Relaxed structures: P-3m1 Co2AlSi2(01-11) on Fddd TiSi2(111)

3 cells of Co2AlSi2(01-11) on 3 of TiSi2(111), with [1-213] along [01-1]; the film is strained by +4.2% and −2.2% in the plane and −0.3% along its normal. The learned potential PET-MAD placed the film on the substrate, for up to three pairs of terminations. DFT then relaxed up to 6 Å on each side of the interface, with the rest of the substrate held and the rest of the film rigid, and the same atoms of each slab alone.

The interface (15 Al, 30 Co, 78 Si and 24 Ti atoms), relaxed in r2SCAN+rVV10:
147
Lattice="-3.557 4.729 0 -10.7125 -4.729 0 0 0 40.32" pbc="T T F"
Si -11.875 -0.76 6.57
Si -7.118 -0.76 6.57
Si -2.362 -0.76 6.57
Si -10.578 -2.696 7.148
Si -9.378 2.034 7.148
Si -4.622 2.034 7.148
Ti -9.451 -0.42 7.493
Ti -4.694 -0.42 7.493
Ti -3.495 4.31 7.493
Ti -8.276 -3.191 8.293
Ti -7.077 1.538 8.293
Ti -2.32 1.538 8.293
Si -11.788 -0.974 8.905
Si -7.031 -0.974 8.905
Si -2.275 -0.974 8.905
Si -10.624 -3.79 9.635
Si -9.424 0.939 9.635
Si -4.668 0.939 9.635
Si -9.494 -1.561 9.907
Si -4.738 -1.561 9.907
Si -3.538 3.168 9.907
Si -11.896 0.415 10.881
Si -7.139 0.415 10.881
Si -2.382 0.415 10.881
Ti -11.838 -2.147 11.191
Ti -7.081 -2.147 11.191
Ti -5.882 2.582 11.191
Ti -9.471 -0.218 12.098
Ti -4.715 -0.218 12.098
Ti -3.515 4.511 12.098
Si -9.451 -2.74 12.422
Si -8.251 1.989 12.422
Si -3.495 1.989 12.422
Si -11.829 -0.826 13.351
Si -7.072 -0.826 13.351
Si -2.316 -0.826 13.351
Si -10.692 1.402 13.632
Si -5.935 1.402 13.632
Si -1.179 1.402 13.632
Si -9.513 -1.414 14.561
Si -4.756 -1.414 14.561
Si -3.557 3.315 14.561
Ti -9.492 -3.936 14.885
Ti -8.293 0.793 14.885
Ti -3.536 0.793 14.885
Ti -11.88 -2.012 15.826
Ti -7.15 -1.998 15.77
Ti -5.923 2.719 15.808
Si -10.643 0.172 16.08
Si -5.891 0.164 16.059
Si -1.133 0.18 16.15
Si -3.498 2.12 17.047
Si -9.518 -2.578 17.088
Si -8.308 2.148 17.084
Si -13.108 -0.362 17.362
Si -8.29 -0.413 17.44
Si -3.579 -0.406 17.381
Si -7.192 -3.106 17.983
Si -5.963 1.466 18.034
Si -1.146 1.501 18.336
Ti -10.706 -0.917 18.622
Ti -4.753 3.662 18.681
Ti -5.896 -0.957 18.775
Ti -8.339 1.023 19.528
Ti -3.611 0.981 19.465
Ti -9.535 -3.797 19.619
Si -13.019 -1.606 19.677
Si -10.648 1.323 20.166
Si -3.799 -1.372 20.331
Si -6.042 1.417 20.35
Si -9.292 -1.322 20.679
Si -1.181 0.306 20.778
Si -5.763 -2.101 21.625
Si -11.589 -0.387 21.65
Co -5.059 0.096 21.754
Co -3.044 3.602 21.753
Si -3.043 1.328 21.877
Co -7.957 -2.766 22.032
Al -7.571 -0.355 22.178
Al -10.104 -3.531 22.374
Al -5.127 2.727 22.383
Co -7.337 1.97 22.529
Co -9.921 -1.248 22.933
Co -1.448 0.299 23.035
Si -12.199 -2.063 23.381
Si -3.753 -0.482 23.428
Si -9.966 0.996 23.408
Si -5.976 0.77 24.207
Si -8.365 -2.326 24.315
Si -3.551 3.996 24.383
Co -8.215 0.006 24.545
Co -5.852 3.066 24.636
Co -10.629 -3.149 24.715
Al -8.075 2.26 25.084
Al -10.463 -0.864 25.192
Al -2.146 0.69 25.211
Co -12.713 -1.709 25.599
Co -4.385 -0.164 25.591
Co -10.306 1.452 25.612
Si -6.704 -0.945 25.985
Si -12.635 0.639 26.035
Si -4.337 2.168 26.025
Si -11.186 -2.798 26.985
Si -2.859 -1.222 26.985
Si -8.801 0.355 26.985
Co -5.175 -2.038 27.387
Co -11.117 -0.461 27.387
Co -2.79 1.115 27.387
Al -7.4 -2.892 27.848
Al -5.015 0.261 27.848
Al -2.63 3.413 27.848
Co -9.625 -3.745 28.308
Co -7.239 -0.592 28.308
Co -4.854 2.56 28.308
Si -9.555 -1.412 28.708
Si -1.227 0.165 28.708
Si -7.17 1.741 28.708
Si -5.717 -1.674 29.691
Si -11.659 -0.098 29.691
Si -3.332 1.479 29.691
Co -8.028 -2.492 30.064
Co -5.643 0.661 30.064
Co -3.258 3.814 30.064
Al -10.265 -3.335 30.539
Al -7.88 -0.183 30.539
Al -5.495 2.97 30.539
Co -10.094 -1.037 30.993
Co -1.767 0.539 30.993
Co -7.709 2.116 30.993
Si -12.4 -1.862 31.407
Si -4.073 -0.286 31.407
Si -10.015 1.291 31.407
Si -8.581 -2.106 32.354
Si -6.196 1.046 32.354
Si -3.811 4.199 32.354
Co -10.873 -2.957 32.762
Co -8.487 0.196 32.762
Co -6.102 3.349 32.762
Al -10.65 -0.726 33.442
Al -2.323 0.85 33.442
Al -8.265 2.427 33.442
Co -7.04 -3.094 33.583
Co -12.982 -1.518 33.583
Co -4.655 0.059 33.583
Si -9.195 -3.995 33.838
Si -6.81 -0.842 33.838
Si -4.425 2.311 33.838

The strained slab of P-3m1 Co2AlSi2(01-11) alone (15 Al, 30 Co and 30 Si atoms), relaxed in r2SCAN+rVV10:
75
Lattice="-3.557 4.729 0 -10.7125 -4.729 0 0 0 25.6" pbc="T T F"
Si -5.603 -1.745 6.866
Si -11.545 -0.169 6.865
Si -3.217 1.407 6.865
Al -10.127 -3.427 7.116
Co -7.786 -2.643 7.084
Al -7.742 -0.274 7.116
Co -5.4 0.51 7.084
Al -5.357 2.878 7.116
Co -3.015 3.663 7.084
Co -9.851 -1.232 7.863
Co -1.523 0.345 7.863
Co -7.465 1.921 7.863
Si -12.164 -2.073 8.296
Si -3.837 -0.496 8.296
Si -9.779 1.08 8.296
Si -8.336 -2.326 9.268
Si -5.951 0.827 9.268
Si -3.566 3.979 9.268
Co -10.624 -3.157 9.624
Co -8.239 -0.004 9.624
Co -5.854 3.148 9.624
Al -10.465 -0.857 10.098
Al -2.138 0.72 10.098
Al -8.08 2.296 10.098
Co -12.694 -1.704 10.578
Co -4.367 -0.128 10.578
Co -10.309 1.449 10.578
Si -6.685 -0.949 10.952
Si -12.627 0.627 10.952
Si -4.3 2.203 10.952
Si -11.165 -2.794 11.936
Si -2.838 -1.218 11.936
Si -8.78 0.358 11.936
Co -5.154 -2.034 12.338
Co -11.096 -0.458 12.338
Co -2.769 1.119 12.338
Al -7.379 -2.888 12.799
Al -4.994 0.264 12.799
Al -2.609 3.417 12.799
Co -9.604 -3.741 13.259
Co -7.219 -0.589 13.259
Co -4.834 2.564 13.259
Si -9.534 -1.408 13.659
Si -1.207 0.168 13.659
Si -7.149 1.745 13.659
Si -5.696 -1.671 14.642
Si -11.638 -0.094 14.642
Si -3.311 1.482 14.642
Co -8.008 -2.488 15.016
Co -5.623 0.665 15.016
Co -3.237 3.817 15.016
Al -10.244 -3.332 15.49
Al -7.859 -0.179 15.49
Al -5.474 2.974 15.49
Co -10.074 -1.033 15.944
Co -1.746 0.543 15.944
Co -7.689 2.119 15.944
Si -12.38 -1.858 16.358
Si -4.053 -0.282 16.358
Si -9.995 1.294 16.358
Si -8.561 -2.103 17.305
Si -6.176 1.05 17.305
Si -3.79 4.203 17.305
Co -10.852 -2.953 17.713
Co -8.467 0.2 17.713
Co -6.082 3.352 17.713
Al -10.63 -0.722 18.393
Al -2.303 0.854 18.393
Al -8.245 2.43 18.393
Co -7.02 -3.09 18.534
Co -12.962 -1.514 18.534
Co -4.635 0.062 18.534
Si -9.174 -3.991 18.789
Si -6.789 -0.839 18.789
Si -4.404 2.314 18.789
